Relaxed structures: Fm-3m Ni(100) on I41/a BaWO4(001)

5 cells of Ni(100) on 1 of BaWO4(001), with [031] along [100]; the film is strained by +2.3% and +2.3% in the plane and −2.5% along its normal. The learned potential PET-MAD placed the film on the substrate, for up to three pairs of terminations. DFT then relaxed up to 6 Å on each side of the interface, with the rest of the substrate held and the rest of the film rigid, and the same atoms of each slab alone.

The strained slab of Fm-3m Ni(100) alone (Ni35), relaxed in r2SCAN+rVV10:
35
Lattice="5.609 0 0 0 5.609 0 0 0 24" pbc="T T F"
Ni 2.769 0.027 6.992
Ni 0.525 1.149 6.992
Ni 3.891 2.271 6.992
Ni 1.647 3.393 6.992
Ni 5.013 4.515 6.992
Ni 4.452 0.588 8.608
Ni 2.208 1.71 8.608
Ni 5.574 2.832 8.608
Ni 3.33 3.954 8.608
Ni 1.086 5.075 8.608
Ni 2.769 0.027 10.315
Ni 0.525 1.149 10.315
Ni 3.891 2.271 10.315
Ni 1.647 3.393 10.315
Ni 5.013 4.515 10.315
Ni 4.452 0.588 12
Ni 2.208 1.71 12
Ni 5.574 2.832 12
Ni 3.33 3.954 12
Ni 1.086 5.075 12
Ni 2.769 0.027 13.691
Ni 0.525 1.149 13.691
Ni 3.891 2.271 13.691
Ni 1.647 3.393 13.691
Ni 5.013 4.515 13.691
Ni 4.452 0.588 15.383
Ni 2.208 1.71 15.383
Ni 5.574 2.832 15.383
Ni 3.33 3.954 15.383
Ni 1.086 5.075 15.383
Ni 2.769 0.027 17.074
Ni 0.525 1.149 17.074
Ni 3.891 2.271 17.074
Ni 1.647 3.393 17.074
Ni 5.013 4.515 17.074
